Relaxed structures: P-3m1 CaMg2As2(0001) on R-3m CdCl2(0001)

3 cells of CaMg2As2(0001) on 4 of CdCl2(0001), with [01-10] along [1-210]; the film is strained by +2.3% and +2.3% in the plane and −1.2% along its normal. The learned potential PET-MAD placed the film on the substrate, for up to three pairs of terminations. DFT then relaxed up to 6 Å on each side of the interface, with the rest of the substrate held and the rest of the film rigid, and the same atoms of each slab alone.

The interface (18 As, 9 Ca, 16 Cd, 32 Cl and 18 Mg atoms), relaxed in r2SCAN+rVV10:
93
Lattice="7.6803 0 0 -3.8401 6.6513 0 0 0 56" pbc="T T F"
Cl 1.917 1.107 7.038
Cl 5.757 1.107 7.038
Cl -0.003 4.432 7.038
Cl 3.837 4.432 7.038
Cd 1.918 3.325 8.481
Cd 5.758 3.325 8.481
Cd -0.002 6.651 8.481
Cd 3.838 6.651 8.481
Cl -0.003 2.217 9.917
Cl 3.838 2.217 9.917
Cl -1.923 5.542 9.917
Cl 1.918 5.542 9.917
Cl 0 0 12.879
Cl 3.84 0 12.879
Cl -1.92 3.326 12.879
Cl 1.92 3.326 12.879
Cd 0 2.217 14.318
Cd 3.84 2.217 14.318
Cd -1.92 5.543 14.318
Cd 1.92 5.543 14.318
Cl 1.92 1.109 15.758
Cl 5.76 1.109 15.758
Cl 0 4.434 15.758
Cl 3.84 4.434 15.758
Cl 0 2.217 18.671
Cl 3.84 2.217 18.671
Cl -1.92 5.543 18.671
Cl 1.92 5.543 18.671
Cd 1.92 1.109 20.11
Cd 5.76 1.109 20.11
Cd 0 4.434 20.11
Cd 3.84 4.434 20.11
Cl 0 0 21.549
Cl 3.84 0 21.549
Cl -1.92 3.326 21.549
Cl 1.92 3.326 21.549
Cl 5.774 1.117 24.433
Cl 1.904 1.18 24.453
Cl 0.05 4.443 24.458
Cl 3.825 4.443 24.452
Cd 3.857 0.029 25.828
Cd -1.925 3.361 25.83
Cd 0.012 0.024 25.86
Cd 1.926 3.337 25.969
Cl 3.865 2.211 27.333
Cl -1.882 5.602 27.252
Cl -0.074 2.256 27.359
Cl 1.979 5.552 27.369
Mg 2.96 0.739 30.317
Mg -0.87 2.937 30.259
Mg 2.938 5.177 30.253
As 5.518 0.74 30.902
As 1.682 2.956 30.889
As -2.171 5.157 30.884
Ca 0.389 0.732 32.687
Ca 4.242 2.962 32.687
Ca 0.4 5.162 32.686
As 2.957 0.735 34.423
As -0.882 2.953 34.429
As 2.957 5.17 34.429
Mg 5.518 0.736 35.224
Mg 1.677 2.953 35.224
Mg -2.163 5.17 35.224
Mg 2.956 0.735 37.123
Mg -0.884 2.952 37.123
Mg 2.956 5.169 37.123
As 5.517 0.735 37.928
As 1.677 2.952 37.928
As -2.163 5.17 37.928
Ca 0.396 0.735 39.683
Ca 4.237 2.952 39.683
Ca 0.396 5.17 39.683
As 2.957 0.736 41.435
As -0.883 2.953 41.435
As 2.957 5.17 41.435
Mg 5.518 0.736 42.239
Mg 1.677 2.953 42.239
Mg -2.163 5.17 42.239
Mg 2.956 0.735 44.138
Mg -0.884 2.952 44.138
Mg 2.956 5.169 44.138
As 5.517 0.734 44.94
As 1.677 2.951 44.94
As -2.163 5.169 44.94
Ca 0.398 0.739 46.65
Ca 4.238 2.956 46.65
Ca 0.398 5.173 46.65
As 2.951 0.735 48.459
As -0.889 2.953 48.459
As 2.951 5.17 48.459
Mg 5.511 0.736 49.024
Mg 1.67 2.953 49.024
Mg -2.17 5.17 49.024

The strained slab of P-3m1 CaMg2As2(0001) alone (18 As, 9 Ca and 18 Mg atoms), relaxed in r2SCAN+rVV10:
45
Lattice="7.6803 0 0 -3.8401 6.6513 0 0 0 32" pbc="T T F"
Mg 2.96 0.746 6.658
Mg -0.879 2.963 6.658
Mg 2.96 5.18 6.656
As 5.522 0.743 7.23
As 1.683 2.961 7.232
As -2.159 5.178 7.23
Ca 0.401 0.74 9.034
Ca 4.241 2.959 9.034
Ca 0.403 5.175 9.035
As 2.961 0.742 10.743
As -0.879 2.959 10.743
As 2.961 5.176 10.743
Mg 5.522 0.743 11.544
Mg 1.681 2.96 11.544
Mg -2.159 5.177 11.544
Mg 2.96 0.742 13.443
Mg -0.88 2.959 13.443
Mg 2.96 5.176 13.443
As 5.521 0.743 14.248
As 1.681 2.96 14.248
As -2.159 5.177 14.248
Ca 0.401 0.743 16.003
Ca 4.241 2.96 16.003
Ca 0.401 5.177 16.003
As 2.962 0.743 17.755
As -0.879 2.96 17.755
As 2.961 5.177 17.755
Mg 5.522 0.743 18.559
Mg 1.681 2.96 18.559
Mg -2.159 5.177 18.559
Mg 2.96 0.742 20.457
Mg -0.88 2.959 20.457
Mg 2.96 5.176 20.457
As 5.521 0.742 21.259
As 1.681 2.959 21.259
As -2.159 5.176 21.259
Ca 0.402 0.746 22.97
Ca 4.242 2.963 22.97
Ca 0.402 5.18 22.97
As 2.955 0.743 24.779
As -0.885 2.96 24.779
As 2.955 5.177 24.779
Mg 5.515 0.744 25.344
Mg 1.675 2.961 25.344
Mg -2.166 5.178 25.344
